Relaxed structures from a DFT study of these cases:
- bulk wurtzite GaN; stress-free
- bulk tetragonal MoSi2; stress-free
- a shorted capacitor of wurtzite GaN (0001) between MoSi2(110) electrodes; 8 cation planes thick, tetragonal MoSi2 strained to fit the film, single domain

They can include metastable forms, forms that only their symmetry keeps from distorting, and reference structures, such as a clean host or a free molecule. Many lattices were held, and may come from another functional. Learned potentials proposed many of the starting structures, and made any amorphous part.

A periodic stack of film and electrode (72 Ga, 20 Mo, 72 N and 40 Si atoms), relaxed in r2SCAN+rVV10 with its third lattice vector free:
204
Lattice="9.5438 0 0 -4.7719 8.2652 0 1.1442 -2.3565 32.3164" pbc="T T T"
Ga 3.174 5.523 0.048
Ga 1.599 2.691 0.143
Ga -0.055 5.579 0.136
Ga -1.571 2.78 0.165
N 0.018 0.009 1.917
N 3.212 0.041 1.854
N 6.389 0.025 1.913
N 4.79 2.799 1.882
N -3.177 5.554 1.899
N 0.004 5.546 2.046
N 3.178 5.525 1.978
N -1.588 2.776 2.053
N 1.604 2.766 2.05
Ga 4.788 0.955 2.542
Ga 1.617 0.905 2.585
Ga 7.976 0.914 2.603
Ga 3.209 3.687 2.611
Ga 6.351 3.729 2.59
Ga 4.783 6.45 2.585
Ga -1.603 6.488 2.579
Ga 1.603 6.47 2.618
Ga 0.016 3.704 2.656
N 1.602 0.93 4.534
N 4.782 0.947 4.503
N 7.965 0.935 4.544
N 3.197 3.696 4.55
N 6.363 3.708 4.535
N -1.593 6.465 4.529
N 4.778 6.452 4.532
N 0.008 3.7 4.581
N 1.601 6.46 4.555
Ga 0.012 0.019 5.186
Ga 3.196 0.03 5.18
Ga 6.367 0.031 5.182
Ga -1.59 2.778 5.181
Ga 1.604 2.77 5.184
Ga 4.784 2.776 5.183
Ga -3.176 5.542 5.184
Ga 0.001 5.546 5.183
Ga 3.192 5.535 5.187
N 0 0.022 7.129
N 3.183 0.026 7.125
N 6.358 0.027 7.126
N -1.597 2.777 7.126
N 1.591 2.775 7.128
N 4.771 2.776 7.126
N -3.183 5.535 7.127
N -0.005 5.538 7.128
N 3.18 5.533 7.13
Ga 1.589 0.941 7.775
Ga 4.769 0.943 7.777
Ga 7.95 0.941 7.771
Ga -0.004 3.697 7.765
Ga 3.179 3.695 7.771
Ga 6.358 3.697 7.773
Ga -1.594 6.455 7.774
Ga 1.586 6.454 7.77
Ga 4.769 6.452 7.774
N 1.593 0.936 9.722
N 4.772 0.937 9.722
N 7.956 0.934 9.716
N 0.004 3.69 9.713
N 3.184 3.689 9.716
N 6.363 3.69 9.719
N -1.592 6.447 9.72
N 1.591 6.448 9.716
N 4.775 6.445 9.719
Ga 0.003 0.016 10.364
Ga 3.183 0.017 10.37
Ga 6.365 0.02 10.363
Ga -1.586 2.771 10.358
Ga 1.595 2.774 10.367
Ga 4.773 2.773 10.37
Ga -3.179 5.524 10.368
Ga 0.001 5.526 10.359
Ga 3.183 5.526 10.357
N 0.01 0.011 12.313
N 3.188 0.014 12.318
N 6.371 0.021 12.31
N -1.576 2.767 12.302
N 1.605 2.774 12.317
N 4.778 2.77 12.318
N -3.174 5.516 12.316
N 0.005 5.521 12.305
N 3.188 5.523 12.298
Ga 1.601 6.442 12.939
Ga 1.598 0.936 12.96
Ga 4.78 0.933 12.967
Ga 7.966 0.937 12.957
Ga 0.009 3.684 12.96
Ga 3.195 3.698 12.972
Ga 6.38 3.673 12.961
Ga -1.582 6.439 12.957
Ga 4.773 6.433 12.954
N 1.594 0.95 14.912
N 4.778 0.94 14.921
N 7.974 0.943 14.902
N 0.012 3.687 14.908
N 3.202 3.715 14.926
N 6.394 3.656 14.904
N -1.584 6.443 14.907
N 4.776 6.428 14.899
N 1.595 6.451 14.871
Ga 0.007 0.004 15.531
Ga 3.177 0.022 15.534
Ga 6.39 0.018 15.524
Ga -3.176 5.49 15.52
Ga 0.02 5.523 15.528
Ga -1.558 2.765 15.604
Ga 1.61 2.793 15.56
Ga 4.792 2.784 15.576
Ga 3.169 5.554 15.627
N -3.14 5.449 17.437
N -0.003 -0.067 17.475
N 3.16 0.016 17.501
N 6.441 -0.042 17.466
N 1.642 2.832 17.512
N 4.812 2.751 17.512
N 0.09 5.536 17.477
N -1.51 2.746 17.565
Ga 7.985 -1.158 18.05
Ga 4.797 -0.879 18
Ga 1.586 -0.997 18.09
Ga 3.187 1.859 18.194
Ga 1.741 4.695 18.167
Ga 0.077 1.781 18.267
Ga 6.443 1.792 18.256
Ga -1.501 4.612 18.254
Ga 4.976 4.498 18.403
N 4.74 -0.712 19.938
Si 1.164 -1.442 20.52
Mo 3.421 5.538 20.482
Si 8.356 0.08 20.597
Si 3.601 2.659 20.605
Si 6.192 4.001 20.609
Si -1.172 2.677 20.719
Si 1.064 4.089 20.667
Si 6.183 -1.27 20.791
Si 3.296 -0.115 20.811
Mo 1.162 1.376 20.812
Mo 6.047 1.374 20.842
Mo -1.237 5.407 20.847
Si 8.379 -1.406 22.739
Si 3.526 4.107 22.705
Mo 5.885 5.452 22.736
Si 1.064 -0.078 22.811
Mo 3.585 1.365 22.825
Si 1.295 2.773 22.838
Si 6.009 2.774 22.841
Mo 1.209 5.489 22.805
Si 3.646 -1.388 22.873
Si 5.905 -0.028 22.892
Mo 8.352 1.329 22.884
Si -1.261 4.025 22.858
Mo 2.362 -0.711 24.945
Mo 7.157 -0.734 24.949
Mo 4.754 3.422 24.935
Si 4.724 0.706 25.027
Si 2.395 2.03 25.049
Si 7.167 1.995 25.024
Mo 0.013 3.412 24.961
Si -2.441 4.838 24.975
Si 2.401 4.781 24.986
Si 0.028 6.129 25.008
Si 4.752 6.178 24.977
Si -0.02 0.651 25.062
Si 5.906 -0.255 27.082
Si 6 2.96 27.077
Mo 1.197 5.464 27.119
Mo 5.956 5.498 27.107
Si 3.469 -1.326 27.167
Mo 3.623 1.329 27.183
Mo 8.28 1.372 27.18
Si -1.123 4.03 27.172
Si 8.311 -1.448 27.335
Si 1.182 0.01 27.321
Si 1.183 2.691 27.317
Si 3.61 4.144 27.333
Si 5.943 1.354 28.772
Si -2.297 4.885 29.187
Si -0.105 6.1 29.157
Mo 2.402 -0.812 29.395
Mo 6.875 -0.841 29.373
Mo -0.047 3.517 29.392
Mo 5.041 3.557 29.382
Si 9.386 -0.953 29.941
Si 8.181 1.344 29.941
Si 3.727 1.372 29.965
Si 2.52 3.671 29.958
Si 1.18 1.354 30.146
N 6.048 -1.358 31.513
N 2.735 -1.388 31.62
N 5.825 4.043 31.559
N -0.398 4.087 31.614
N 9.175 -1.384 31.69
N 4.27 1.304 31.695
N 7.603 1.387 31.665
N 2.697 4.078 31.713
N 1.172 1.35 31.931
Ga 4.387 -2.299 32.146
Ga 5.953 0.432 32.219
Ga -2.045 3.256 32.226
Ga 7.535 -2.311 32.269
Ga -3.567 5.872 32.254
